Relaxed point defects in CsVWO6 (Ima2)

Each is one defect in a periodic cell, named by the atoms that it adds and removes. Nearby atoms may have rearranged, and its site needn't be the most stable one. Unless it was free, the lattice is the bulk crystal's, which may come from another functional.

O in place of one V atom (Cs8O49V7W8, charge +1, atomic moments summing to 1.7 μB), loosely relaxed in r2SCAN:
72
Lattice="-7.2046 0 -7.337 7.2046 0 -7.337 -7.2046 -10.0471 0" pbc="T T T"
O -6.993 -8.796 -13.385
O -0.383 -1.31 -13.367
O -3.561 -4.902 -12.831
V -1.536 -2.404 -12.734
O -6.632 -6.337 -12.34
O -3.258 -3.699 -12.335
O -5.503 -7.107 -12.011
O -5.76 -8.08 -11.185
O -1.908 -5.748 -11.11
O -1.778 -1.937 -11.145
O -5.373 -4.428 -10.963
Cs -9.048 -8.893 -10.875
W -0.083 -5.117 -10.945
Cs 1.835 -1.119 -10.922
W -7.3 -5.038 -10.821
W -3.658 -5.053 -10.675
O -0.561 -3.815 -9.79
O -4.093 -6.448 -9.685
O -6.693 -6.302 -9.652
O -3.138 -3.888 -9.477
V -5.475 -7.65 -8.851
V -1.733 -2.424 -8.903
O -4.174 -8.836 -8.759
O -11.256 -8.804 -8.652
O -6.778 -8.801 -8.699
O -3.055 -1.337 -8.737
O -0.396 -1.306 -8.73
O 4.021 -1.32 -8.747
O -1.847 -9.441 -7.538
O 1.892 -6.81 -7.491
Cs 1.597 -3.732 -7.473
W 0.032 -9.876 -7.375
O -8.976 -9.483 -7.395
O -5.429 -6.946 -7.363
Cs -8.895 -6.395 -7.351
O -1.673 -3.159 -7.402
O -9.091 -3.148 -7.358
O 1.801 -0.683 -7.383
O -5.408 -0.634 -7.366
Cs -5.431 -3.753 -7.164
W -0.007 -0.038 -7.194
W 3.591 -0.027 -7.234
Cs -1.74 -6.293 -7.12
W -3.616 -0.008 -7.119
O -6.696 -8.835 -5.996
O -4.085 -8.795 -6.041
O -3.09 -1.393 -6.038
O -0.461 -1.327 -5.993
O 4.124 -1.266 -6.032
O -11.078 -8.875 -5.882
V -1.754 -2.609 -5.28
V -5.386 -7.507 -5.245
O -6.738 -6.343 -5.062
O -4.107 -6.302 -5.081
O -7.776 -3.85 -5.14
O -3.072 -3.845 -5.09
O -0.448 -3.849 -5.013
O -5.455 -4.389 -3.758
O -1.793 -1.966 -3.759
O -5.361 -8.189 -3.74
O -1.803 -5.731 -3.695
W -3.673 -4.97 -3.639
Cs -8.98 -8.894 -3.516
Cs 1.827 -1.232 -3.51
O -6.747 -6.311 -2.384
O -4.084 -6.302 -2.413
O -3.126 -3.783 -2.401
O -0.512 -3.799 -2.277
V -5.235 -7.528 -1.595
V -1.854 -2.447 -1.543
O -6.666 -8.782 -1.43
O -0.541 -1.325 -1.389

O in place of one V atom (Cs8O49V7W8, charge +3), loosely relaxed in r2SCAN:
72
Lattice="-7.2046 0 -7.337 7.2046 0 -7.337 -7.2046 -10.0471 0" pbc="T T T"
O -0.48 -1.319 -13.368
O -5.791 -6.815 -13.327
O -6.989 -8.868 -13.177
V -1.552 -2.483 -12.646
O -3.128 -3.779 -12.462
O -3.958 -6.526 -12.139
O -5.419 -4.434 -11.163
O -4.05 -7.38 -11.078
W -3.6 -4.745 -11.059
O -1.746 -1.945 -11.083
O -1.831 -5.673 -11.01
Cs -9.093 -8.909 -10.857
W -7.307 -5.064 -10.89
Cs 1.765 -1.042 -10.895
W -0.093 -5.049 -10.804
O -6.602 -6.546 -10.054
O -4.07 -6.51 -9.913
O -7.635 -3.952 -9.576
O -3.196 -3.807 -9.621
O -0.499 -3.792 -9.63
V -1.819 -2.401 -8.861
O -4.255 -8.778 -8.777
V -5.534 -7.633 -8.845
O -6.847 -8.725 -8.655
O -3.126 -1.31 -8.701
O -0.481 -1.26 -8.667
O 4.021 -1.312 -8.693
O -11.343 -8.798 -8.647
O -1.881 -9.417 -7.472
Cs -2.018 -6.261 -7.367
Cs 1.727 -3.574 -7.351
O -9.017 -3.129 -7.358
O -1.782 -3.14 -7.369
O 1.747 -0.629 -7.389
O -9.053 -9.445 -7.316
O -5.469 -6.843 -7.348
O -5.473 -0.618 -7.346
W -0.031 -9.848 -7.244
O 1.809 -6.597 -7.202
Cs -9.043 -6.29 -7.239
Cs -5.431 -3.633 -7.155
W 3.554 -0.063 -7.182
W -0.083 -0.026 -7.161
W -3.691 -0.017 -7.066
O -4.131 -8.775 -6.054
O -6.713 -8.807 -5.985
O -3.152 -1.403 -5.993
O 4.063 -1.261 -5.977
O -0.522 -1.289 -5.933
O -11.236 -8.943 -5.808
O 0.453 -5.944 -5.635
V -5.429 -7.392 -5.441
V -1.81 -2.58 -5.239
O -6.717 -6.372 -5.004
O -4.126 -6.377 -5.012
O -3.119 -3.865 -5.026
O -7.655 -3.824 -5.027
O -0.515 -3.802 -4.979
O -5.366 -8.269 -3.68
O -1.805 -5.766 -3.738
O -5.411 -4.406 -3.684
O -1.849 -1.997 -3.693
W -3.65 -4.943 -3.574
Cs -8.77 -8.987 -3.515
Cs 1.807 -1.293 -3.524
O -4.115 -6.36 -2.342
O -6.687 -6.343 -2.349
O -3.086 -3.842 -2.312
V -5.265 -7.733 -2.067
V -1.822 -2.408 -1.523
O -0.534 -1.283 -1.391
O -6.688 -8.662 -1.238

O in place of one V atom (Cs8O49V7W8, charge -1), loosely relaxed in r2SCAN:
72
Lattice="-7.2046 0 -7.337 7.2046 0 -7.337 -7.2046 -10.0471 0" pbc="T T T"
W -7.228 -10.011 -14.564
O -0.52 -1.357 -13.468
O -7.064 -8.851 -13.285
V -1.734 -2.574 -12.603
O -3.975 -5.991 -12.477
O -3.117 -3.657 -12.362
O -5.553 -7.2 -12.27
O -6.592 -6.301 -12.346
O -5.5 -7.909 -11.213
O -1.685 -1.863 -11.102
O -1.786 -5.69 -11.033
O -5.429 -4.291 -10.962
W -0.048 -5.057 -10.888
W -3.665 -4.999 -10.949
Cs 1.741 -1.166 -10.923
Cs -9.118 -8.845 -10.81
W -7.269 -4.947 -10.794
O -4.142 -6.307 -9.774
O -0.397 -3.77 -9.698
O -3.018 -3.749 -9.709
O -6.714 -6.209 -9.616
V -5.437 -7.557 -8.873
V -1.837 -2.45 -8.928
O -6.744 -8.722 -8.76
O -4.145 -8.746 -8.792
O 3.976 -1.278 -8.782
O -11.289 -8.814 -8.655
O -3.1 -1.301 -8.74
O -0.464 -1.258 -8.743
O -1.862 -9.407 -7.553
O 1.779 -6.843 -7.498
O 1.793 -0.644 -7.455
O -8.99 -9.413 -7.425
O -5.388 -6.874 -7.375
O -1.741 -3.156 -7.414
O -9.119 -3.132 -7.421
W -3.61 -10.043 -7.256
O -5.418 -0.626 -7.318
W -0.021 -0.041 -7.264
Cs -9.024 -6.286 -7.181
Cs -1.774 -6.277 -7.203
Cs -5.383 -3.754 -7.211
Cs 1.836 -3.768 -7.206
W -10.819 -10.006 -7.137
O -6.69 -8.8 -6.062
O -4.097 -8.771 -6.069
O -3.092 -1.363 -6.069
O -0.462 -1.279 -6.027
O 4.082 -1.22 -6.035
O -11.085 -8.861 -5.867
V -5.421 -7.505 -5.258
V -1.816 -2.625 -5.296
O -6.695 -6.316 -5.073
O -4.06 -6.343 -5.064
O -7.685 -3.808 -5.082
O -3.068 -3.843 -5.114
O -0.443 -3.804 -5.03
O -5.396 -8.21 -3.753
O -5.377 -4.398 -3.779
O -1.837 -1.937 -3.787
O -1.753 -5.715 -3.745
W -3.645 -5.066 -3.597
Cs -8.956 -8.841 -3.51
Cs 1.798 -1.207 -3.533
O -6.702 -6.337 -2.398
O -4.057 -6.345 -2.387
O -3.108 -3.801 -2.412
O -0.531 -3.728 -2.276
V -5.392 -7.614 -1.576
V -1.894 -2.411 -1.585
O -6.708 -8.825 -1.378
O -0.575 -1.285 -1.446

O in place of one V atom (Cs8O49V7W8, charge -3), loosely relaxed in r2SCAN:
72
Lattice="-7.2046 0 -7.337 7.2046 0 -7.337 -7.2046 -10.0471 0" pbc="T T T"
O -0.463 -1.37 -13.496
O -7.03 -8.855 -13.405
O -3.758 -5.937 -12.668
V -1.709 -2.52 -12.557
O -3.099 -3.527 -12.306
O -5.781 -7.128 -11.857
W -3.547 -5.161 -11.124
O -5.363 -4.312 -11.089
O -1.725 -5.651 -11.034
O -1.599 -1.804 -11.05
Cs -9.041 -8.8 -10.885
O -6.02 -8.089 -10.876
W 0.086 -4.974 -10.87
Cs 1.793 -1.115 -10.938
W -7.08 -4.978 -10.816
O -4.088 -6.397 -9.904
O -3.054 -3.754 -9.7
O -0.394 -3.733 -9.662
O -6.683 -6.095 -9.481
V -5.406 -7.645 -8.957
V -1.965 -2.563 -8.969
O -4.12 -8.828 -8.818
O -3.064 -1.258 -8.751
O -0.445 -1.263 -8.664
O 3.974 -1.319 -8.734
O -6.736 -8.765 -8.647
O -11.237 -8.74 -8.588
O -1.824 -9.404 -7.617
O 1.659 -6.843 -7.484
O -5.327 -6.885 -7.447
O -9.092 -3.195 -7.438
O -1.801 -3.187 -7.421
O -5.373 -0.657 -7.4
W -3.546 -10.03 -7.253
O -8.976 -9.395 -7.302
Cs -8.844 -6.328 -7.303
O 1.836 -0.661 -7.347
W 0.002 -0.135 -7.293
W -7.168 -0.009 -7.303
Cs -1.753 -6.291 -7.232
Cs -5.364 -3.822 -7.192
Cs 1.94 -3.817 -7.228
W -10.789 -9.986 -7.095
O -4.026 -8.732 -6.089
O -3.108 -1.385 -6.087
O -6.651 -8.79 -6.017
O -0.459 -1.285 -5.969
O 4.186 -1.164 -5.998
O -11.17 -8.926 -5.775
V -5.493 -7.54 -5.303
V -1.802 -2.65 -5.286
O -6.694 -6.285 -5.08
O -3.089 -3.855 -5.11
O -7.669 -3.771 -5.064
O -0.472 -3.791 -5.067
O -4.075 -6.306 -5.047
O 0.153 -6.421 -4.854
O -5.376 -8.195 -3.77
O -5.381 -4.349 -3.764
O -1.889 -1.918 -3.797
Cs -8.907 -8.844 -3.56
O -1.784 -5.671 -3.602
W -3.537 -5.126 -3.62
Cs 1.84 -1.234 -3.524
O -6.712 -6.32 -2.399
O -4.103 -6.324 -2.354
O -3.183 -3.763 -2.412
O -0.544 -3.691 -2.398
V -5.38 -7.596 -1.566
V -1.902 -2.484 -1.607
O -6.661 -8.863 -1.467
O -0.591 -1.309 -1.475

O in place of one V atom (Cs8O49V7W8, charge -5), loosely relaxed in r2SCAN:
72
Lattice="-7.2046 0 -7.337 7.2046 0 -7.337 -7.2046 -10.0471 0" pbc="T T T"
W -7.193 -10.022 -14.51
O -0.472 -1.448 -13.52
O -6.813 -9.033 -13.135
V -1.755 -2.658 -12.652
O -3.227 -6.303 -12.443
O -3.096 -3.729 -12.431
O -5.397 -6.529 -11.53
O -5.396 -4.263 -11.352
O -1.668 -1.886 -11.167
W -7.077 -5.262 -11.12
W -3.716 -5.263 -11.113
Cs -9.059 -8.77 -10.948
O -5.394 -7.764 -10.851
W 0.002 -5.043 -10.861
Cs 1.776 -1.153 -10.883
O -1.724 -5.611 -10.726
O -3.118 -3.688 -9.828
O -0.325 -3.625 -9.746
O -6.82 -6.174 -9.566
O -3.982 -6.169 -9.559
V -1.976 -2.575 -9.072
V -5.406 -7.616 -8.913
O -3.081 -1.245 -8.828
O -6.73 -8.774 -8.737
O -4.09 -8.777 -8.737
O -0.497 -1.21 -8.732
O 4.083 -1.214 -8.728
O -11.286 -8.725 -8.592
O -8.973 -3.221 -7.524
O -1.817 -3.231 -7.529
O -5.413 -0.685 -7.48
O -5.406 -6.81 -7.424
Cs -8.784 -6.301 -7.412
Cs -2.004 -6.314 -7.432
O 1.793 -0.695 -7.41
O -9.025 -9.383 -7.344
O -1.803 -9.38 -7.342
O 1.823 -6.777 -7.321
Cs 1.785 -3.76 -7.311
W -0.042 -0.094 -7.309
W 3.633 -0.11 -7.313
W -10.831 -10.039 -7.171
Cs -5.391 -3.825 -7.233
O -3.142 -1.464 -6.185
O -6.707 -8.821 -6.056
O -4.125 -8.823 -6.054
O -0.514 -1.296 -6.036
O 4.1 -1.298 -6.031
O -11.215 -9.052 -5.796
V -1.835 -2.652 -5.313
V -5.387 -7.6 -5.227
O -0.352 -6.285 -5.128
O -7.688 -3.886 -5.11
O -3.1 -3.894 -5.108
O -0.49 -3.715 -5.083
O -6.715 -6.38 -4.964
O -4.074 -6.388 -4.968
O -5.391 -4.373 -3.785
O -1.934 -1.886 -3.826
O -5.398 -8.285 -3.708
Cs -8.972 -8.771 -3.622
W -3.588 -5.034 -3.521
Cs 1.804 -1.307 -3.526
O -1.859 -5.606 -3.399
O -0.465 -3.68 -2.483
O -3.255 -3.631 -2.395
O -6.654 -6.257 -2.258
O -4.13 -6.271 -2.271
V -1.612 -2.578 -1.736
O -0.534 -1.227 -1.498
V -5.394 -7.497 -1.431
O -6.734 -8.705 -1.245

O in place of one V atom (Cs8O49V7W8, charge +2, atomic moments summing to 0.9 μB), loosely relaxed in r2SCAN:
72
Lattice="-7.2046 0 -7.337 7.2046 0 -7.337 -7.2046 -10.0471 0" pbc="T T T"
O -5.856 -6.879 -13.601
O -0.495 -1.377 -13.402
O -7.048 -8.957 -13.104
V -1.588 -2.518 -12.672
O -3.128 -3.843 -12.488
O -3.983 -6.519 -11.987
W -3.629 -4.781 -11.066
O -5.425 -4.35 -11.119
O -1.788 -1.95 -11.117
O -1.796 -5.664 -10.967
O -4.017 -7.394 -10.879
W -7.271 -5.082 -10.934
Cs 1.743 -1.025 -10.891
Cs -9.123 -8.878 -10.812
W -0.092 -5.026 -10.797
O -6.576 -6.544 -10.083
O -4.036 -6.446 -9.749
O -0.461 -3.726 -9.651
O -7.643 -3.987 -9.619
O -3.17 -3.822 -9.63
V -1.856 -2.403 -8.882
V -5.495 -7.61 -8.825
O -4.233 -8.789 -8.723
O -6.834 -8.72 -8.667
O -3.153 -1.303 -8.701
O 4.016 -1.325 -8.712
O -0.521 -1.228 -8.695
O -11.351 -8.78 -8.597
O -1.893 -9.439 -7.458
O 1.948 -6.497 -7.426
Cs 1.754 -3.543 -7.392
O -9.03 -3.158 -7.398
O -1.785 -3.127 -7.387
O 1.732 -0.628 -7.41
O -9.076 -9.423 -7.315
O -5.473 -6.858 -7.335
Cs -1.989 -6.264 -7.325
O -5.478 -0.617 -7.329
W -0.048 -9.878 -7.209
Cs -9.126 -6.289 -7.165
Cs -5.436 -3.661 -7.185
W 3.535 -0.063 -7.175
W -0.097 -0.006 -7.207
W -3.696 -0.019 -7.024
O -6.72 -8.811 -5.987
O -4.143 -8.835 -5.989
O -3.163 -1.407 -5.985
O -0.532 -1.276 -5.973
O 4.036 -1.318 -6.012
O -11.239 -8.946 -5.764
O 0.57 -5.868 -5.789
V -5.466 -7.458 -5.3
V -1.776 -2.6 -5.256
O -3.092 -3.871 -5.069
O -6.73 -6.371 -4.989
O -4.127 -6.41 -5.01
O -7.668 -3.833 -5.047
O -0.484 -3.793 -5.026
O -1.773 -5.776 -3.821
O -5.383 -4.404 -3.723
O -1.82 -2.007 -3.711
O -5.422 -8.21 -3.607
W -3.637 -4.967 -3.618
Cs -8.744 -8.977 -3.499
Cs 1.805 -1.258 -3.539
O -4.067 -6.368 -2.37
O -3.062 -3.854 -2.361
O -6.688 -6.295 -2.326
V -5.277 -7.667 -1.91
V -1.836 -2.413 -1.552
O -0.536 -1.288 -1.398
O -6.701 -8.63 -1.17

O in place of one V atom (Cs8O49V7W8, charge +4, atomic moments summing to 0.9 μB), loosely relaxed in r2SCAN:
72
Lattice="-7.2046 0 -7.337 7.2046 0 -7.337 -7.2046 -10.0471 0" pbc="T T T"
O -5.982 -6.896 -13.364
O -0.459 -1.286 -13.36
O -6.945 -8.87 -13.184
V -1.531 -2.454 -12.633
O -3.12 -3.712 -12.468
O -3.865 -6.555 -12.203
O -4.105 -7.342 -11.174
O -5.383 -4.551 -11.233
W -3.549 -4.693 -11.073
O -1.713 -1.923 -11.068
O -1.846 -5.649 -11.025
Cs -9.081 -8.91 -10.88
W -7.305 -5.052 -10.872
Cs 1.765 -1.056 -10.881
W -0.064 -5.036 -10.809
O -6.586 -6.574 -10.056
O -4.054 -6.553 -10.015
O -7.586 -3.944 -9.552
O -3.222 -3.763 -9.623
O -0.509 -3.8 -9.623
O -4.293 -8.767 -8.803
V -5.597 -7.652 -8.836
V -1.788 -2.386 -8.837
O -3.095 -1.299 -8.683
O 4.033 -1.291 -8.691
O -11.322 -8.796 -8.646
O -6.892 -8.727 -8.608
O -0.452 -1.262 -8.629
O -1.869 -9.395 -7.484
Cs -2.119 -6.254 -7.434
O -9.003 -3.101 -7.35
O -1.769 -3.141 -7.351
O -5.461 -0.621 -7.374
O 1.761 -0.626 -7.361
W -0.026 -9.851 -7.272
O -9.039 -9.462 -7.255
O -5.483 -6.824 -7.348
Cs -8.989 -6.281 -7.285
Cs 1.726 -3.602 -7.333
O 1.606 -6.702 -7.227
W 3.563 -0.042 -7.177
Cs -5.426 -3.62 -7.129
W -3.685 -0.023 -7.068
W -0.07 -0.041 -7.105
O -4.113 -8.733 -6.08
O -3.145 -1.415 -5.973
O 4.089 -1.219 -5.965
O -6.694 -8.813 -5.948
O -0.503 -1.314 -5.892
O -11.263 -8.96 -5.809
O 0.265 -6.061 -5.669
V -5.425 -7.36 -5.477
V -1.825 -2.577 -5.237
O -6.717 -6.356 -5.013
O -4.129 -6.362 -4.992
O -3.101 -3.885 -5.012
O -7.648 -3.805 -5.024
O -0.492 -3.833 -4.947
O -5.335 -8.277 -3.687
O -1.801 -5.763 -3.671
O -5.408 -4.394 -3.662
O -1.835 -2.014 -3.686
W -3.639 -4.939 -3.553
Cs -8.773 -8.993 -3.512
Cs 1.822 -1.309 -3.514
O -6.688 -6.35 -2.38
O -4.122 -6.342 -2.307
O -3.076 -3.826 -2.301
V -5.234 -7.738 -2.093
V -1.823 -2.39 -1.513
O -0.525 -1.257 -1.388
O -6.675 -8.635 -1.221

O in place of one V atom (Cs8O49V7W8, charge -2, atomic moments summing to 0.9 μB), loosely relaxed in r2SCAN:
72
Lattice="-7.2046 0 -7.337 7.2046 0 -7.337 -7.2046 -10.0471 0" pbc="T T T"
O -0.488 -1.368 -13.502
O -7.177 -8.844 -13.438
O -3.783 -5.987 -12.613
V -1.716 -2.519 -12.563
O -0.454 -3.76 -12.388
O -6.738 -6.366 -12.304
O -3.099 -3.544 -12.311
O -5.771 -7.36 -12.093
O -6.025 -8.151 -11.075
W -3.611 -5.124 -11.108
O -5.37 -4.317 -11.053
O -1.622 -1.805 -11.055
O -1.728 -5.632 -10.994
Cs -9.121 -8.819 -10.855
W 0.039 -4.977 -10.862
Cs 1.774 -1.194 -10.933
W -7.186 -4.915 -10.825
O -4.127 -6.376 -9.889
O -3.038 -3.76 -9.679
O -0.359 -3.698 -9.669
O -6.657 -6.146 -9.597
V -1.967 -2.546 -8.974
V -5.432 -7.552 -8.889
O -4.174 -8.772 -8.812
O -6.773 -8.67 -8.652
O -3.085 -1.263 -8.741
O 3.921 -1.321 -8.739
O -0.464 -1.202 -8.705
O -11.249 -8.762 -8.598
O -1.873 -9.401 -7.674
O 1.691 -6.862 -7.47
O -5.323 -6.843 -7.395
O -9.126 -3.162 -7.415
O -1.757 -3.162 -7.427
O -5.402 -0.639 -7.38
O 1.805 -0.613 -7.378
O -8.994 -9.373 -7.288
Cs -8.867 -6.288 -7.297
W -0.027 -0.107 -7.317
W -7.21 -0.019 -7.33
W -3.575 -10.004 -7.25
Cs -1.75 -6.301 -7.186
Cs -5.372 -3.763 -7.188
Cs 1.893 -3.808 -7.212
W -10.812 -9.975 -7.102
O -4.043 -8.709 -6.079
O -3.108 -1.385 -6.085
O -6.663 -8.764 -6
O -0.453 -1.269 -6.001
O 4.146 -1.146 -6.004
O -11.183 -8.939 -5.77
V -5.519 -7.57 -5.278
V -1.828 -2.619 -5.305
O -6.666 -6.267 -5.06
O -3.056 -3.847 -5.122
O -4.041 -6.315 -5.028
O -0.439 -3.795 -5.048
O -1.862 -1.917 -3.804
O -5.374 -8.201 -3.744
O -1.734 -5.686 -3.684
O -5.343 -4.357 -3.741
W -3.592 -5.142 -3.631
Cs -8.961 -8.832 -3.545
Cs 1.793 -1.224 -3.539
O -6.675 -6.291 -2.38
O -3.081 -3.789 -2.423
O -4.052 -6.327 -2.336
O -0.485 -3.691 -2.311
V -5.391 -7.599 -1.563
V -1.965 -2.465 -1.587
O -6.672 -8.852 -1.471
O -0.628 -1.288 -1.48

O in place of one V atom (Cs8O49V7W8, charge -4, atomic moments summing to 2.7 μB), loosely relaxed in r2SCAN:
72
Lattice="-7.2046 0 -7.337 7.2046 0 -7.337 -7.2046 -10.0471 0" pbc="T T T"
W -7.213 -9.928 -14.556
O -0.542 -1.277 -13.385
O -7.232 -8.682 -13.342
O -3.965 -5.824 -12.605
V -1.692 -2.47 -12.496
O -0.471 -3.742 -12.371
O -3.132 -3.464 -12.231
O -5.402 -7.774 -12.136
O -5.403 -8.544 -11.175
O -1.794 -5.66 -11.111
W -3.66 -5.038 -11.075
O -1.581 -1.795 -10.972
W -0.011 -5.085 -10.913
O -5.402 -4.218 -10.857
Cs -9.097 -8.813 -10.835
Cs 1.805 -1.497 -10.735
O -6.679 -6.371 -9.898
O -4.127 -6.371 -9.896
O -0.375 -3.835 -9.656
O -2.977 -3.816 -9.617
V -5.403 -7.576 -8.936
V -1.882 -2.59 -8.864
O -6.697 -8.753 -8.794
O -4.11 -8.753 -8.795
O -11.291 -8.972 -8.745
O -3.095 -1.363 -8.666
O -0.404 -1.374 -8.628
O 4.01 -1.376 -8.627
O -8.93 -9.401 -7.598
O -1.873 -9.403 -7.603
O -5.404 -6.804 -7.472
O 1.807 -6.829 -7.537
O 1.803 -0.666 -7.413
Cs -8.938 -6.315 -7.251
Cs -1.863 -6.315 -7.251
O -9.059 -3.225 -7.328
O -1.745 -3.221 -7.327
W -0.026 -0.068 -7.287
W 3.63 -0.068 -7.286
W -10.797 -9.928 -7.216
Cs 1.801 -3.803 -7.163
Cs -5.403 -3.697 -7.192
O -5.402 -0.542 -7.043
O -6.688 -8.741 -6.121
O -4.112 -8.739 -6.124
O -10.778 -8.681 -6.005
O -3.058 -1.275 -6.046
O -0.511 -1.127 -5.912
O 4.116 -1.126 -5.912
V -5.403 -7.534 -5.315
O 0.367 -5.822 -5.27
V -1.905 -2.468 -5.159
O -6.714 -6.317 -5.104
O -4.091 -6.316 -5.107
O -3.127 -3.74 -5.035
O -0.465 -3.463 -4.895
O -5.4 -8.232 -3.799
O -1.805 -5.659 -3.778
O -5.402 -4.434 -3.798
W 0.058 -5.038 -3.739
W -3.589 -5.084 -3.58
O -2.017 -1.794 -3.635
Cs -8.914 -8.812 -3.498
Cs 1.802 -1.207 -3.524
O -6.785 -6.406 -2.423
O -4.015 -6.405 -2.425
O -3.224 -3.835 -2.321
O -0.624 -3.817 -2.283
V -5.398 -7.572 -1.638
V -1.719 -2.592 -1.528
O -6.712 -8.971 -1.407
O -0.504 -1.366 -1.329

O in place of one V atom (Cs8O49V7W8, charge -6, atomic moments summing to 1 μB), loosely relaxed in r2SCAN:
72
Lattice="-7.2046 0 -7.337 7.2046 0 -7.337 -7.2046 -10.0471 0" pbc="T T T"
W -7.166 -10.022 -14.524
O -0.531 -1.509 -13.553
O -6.804 -9.142 -13.067
V -1.727 -2.66 -12.676
O -3.083 -3.776 -12.468
O -3.211 -6.39 -12.447
O -5.402 -6.546 -11.558
O -5.403 -4.286 -11.451
W -7.089 -5.279 -11.183
W -3.716 -5.278 -11.182
O -1.681 -1.887 -11.184
Cs -9.082 -8.774 -10.947
O -5.4 -7.768 -10.851
W 0.003 -5.045 -10.854
Cs 1.793 -1.113 -10.93
O -1.742 -5.574 -10.746
O -3.158 -3.655 -9.852
O -0.339 -3.594 -9.768
O 0.502 -6.224 -9.561
O -6.814 -6.129 -9.591
O -3.994 -6.126 -9.59
V -1.992 -2.593 -9.111
V -5.404 -7.579 -8.91
O -3.06 -1.227 -8.831
O -6.731 -8.724 -8.714
O -4.076 -8.723 -8.714
O -0.484 -1.171 -8.738
O 4.088 -1.17 -8.742
O -11.264 -8.76 -8.501
O -8.998 -3.256 -7.579
O -1.803 -3.26 -7.578
O -5.405 -6.761 -7.429
Cs -8.762 -6.303 -7.412
Cs -2.031 -6.309 -7.423
O -5.405 -0.78 -7.399
O 1.802 -0.644 -7.435
O -8.997 -9.385 -7.274
O -1.81 -9.384 -7.276
Cs 1.797 -3.675 -7.335
W -0.046 -0.099 -7.306
W 3.649 -0.104 -7.309
W -10.845 -10.028 -7.188
O 1.809 -6.646 -7.245
Cs -5.398 -3.814 -7.199
O -3.071 -1.515 -6.219
O -6.688 -8.807 -6.022
O -4.117 -8.806 -6.022
O -0.437 -1.327 -6.038
O 4.041 -1.326 -6.039
O -11.206 -9.149 -5.729
V -1.867 -2.658 -5.341
V -5.395 -7.641 -5.199
O -0.389 -6.39 -5.111
O -7.686 -3.895 -5.128
O -3.116 -3.894 -5.127
O -0.516 -3.776 -5.133
O -6.719 -6.388 -4.927
O -4.082 -6.386 -4.933
O -5.402 -4.341 -3.797
O -1.916 -1.886 -3.849
O -5.396 -8.3 -3.672
Cs -8.934 -8.774 -3.612
W -3.6 -5.037 -3.518
Cs 1.808 -1.351 -3.508
O -1.857 -5.571 -3.411
O -0.44 -3.655 -2.517
O -3.261 -3.592 -2.429
O -4.099 -6.226 -2.232
V -1.604 -2.589 -1.776
O -0.539 -1.223 -1.496
V -5.398 -7.386 -1.352
O -6.745 -8.756 -1.163

O in place of one W atom (Cs8O49V8W7, charge +2), loosely relaxed in r2SCAN:
72
Lattice="-7.2046 0 -7.337 7.2046 0 -7.337 -7.2046 -10.0471 0" pbc="T T T"
O -0.626 -1.005 -13.516
O -6.468 -6.333 -12.68
V -5.034 -7.554 -12.564
V -1.867 -2.719 -12.622
O -3.075 -3.915 -12.389
O -0.458 -3.769 -12.357
O -3.723 -6.499 -12.216
O -5.357 -4.522 -11.196
O -1.815 -1.916 -11.16
O -5.378 -8.224 -11.083
O -1.721 -5.688 -10.85
W -7.24 -5.087 -10.927
Cs 1.778 -1.242 -10.912
Cs -9.16 -8.837 -10.835
W -3.609 -5.063 -10.798
W 0.016 -5.042 -10.819
O -6.692 -6.385 -9.808
O -7.627 -3.863 -9.713
O -3.118 -3.759 -9.677
O -0.426 -3.689 -9.691
O -4.11 -6.304 -9.595
V -1.747 -2.412 -8.967
V -5.381 -7.677 -8.916
O -3.112 -1.24 -8.79
O -11.62 -8.885 -8.683
O -4.089 -8.862 -8.67
O -6.754 -8.807 -8.732
O 4.019 -1.343 -8.686
O -0.52 -1.184 -8.745
O 0.344 -7.782 -7.597
O -1.765 -3.08 -7.457
O -5.471 -1.048 -7.461
O -1.784 -9.528 -7.388
O -9.146 -9.326 -7.388
O -5.438 -6.985 -7.418
O -8.863 -3.011 -7.357
W -7.457 -9.894 -7.276
O -11.855 -6.642 -7.324
O 1.671 -0.706 -7.347
W -3.936 -0.296 -7.313
Cs -8.848 -6.141 -7.231
Cs -2.08 -6.131 -7.227
Cs -5.486 -3.934 -7.199
Cs 1.743 -3.742 -7.215
W 3.355 -0.158 -7.163
O 6.553 -0.235 -7.206
O 0.382 -7.89 -6.313
O -6.787 -8.729 -6.052
O -3.162 -1.376 -6.076
O -11.517 -8.987 -6.02
O -4.104 -8.871 -5.98
O 3.975 -1.42 -6.03
O -0.557 -1.207 -6.021
V -1.67 -2.496 -5.316
V -5.47 -7.523 -5.209
O -3.061 -3.824 -5.131
O -0.455 -3.747 -5.08
O -6.715 -6.277 -4.971
O -4.127 -6.338 -5.046
O -1.722 -5.764 -3.908
W -3.563 -4.937 -3.772
O -1.829 -1.931 -3.77
O -5.502 -8.224 -3.732
O -5.332 -4.375 -3.709
Cs 1.795 -1.315 -3.539
Cs -8.92 -8.861 -3.445
O -3.874 -6.399 -2.447
O -3.004 -3.857 -2.407
O -6.523 -6.218 -2.23
O -0.592 -1.282 -1.652
V -1.849 -2.44 -1.614
V -5.025 -7.263 -1.463
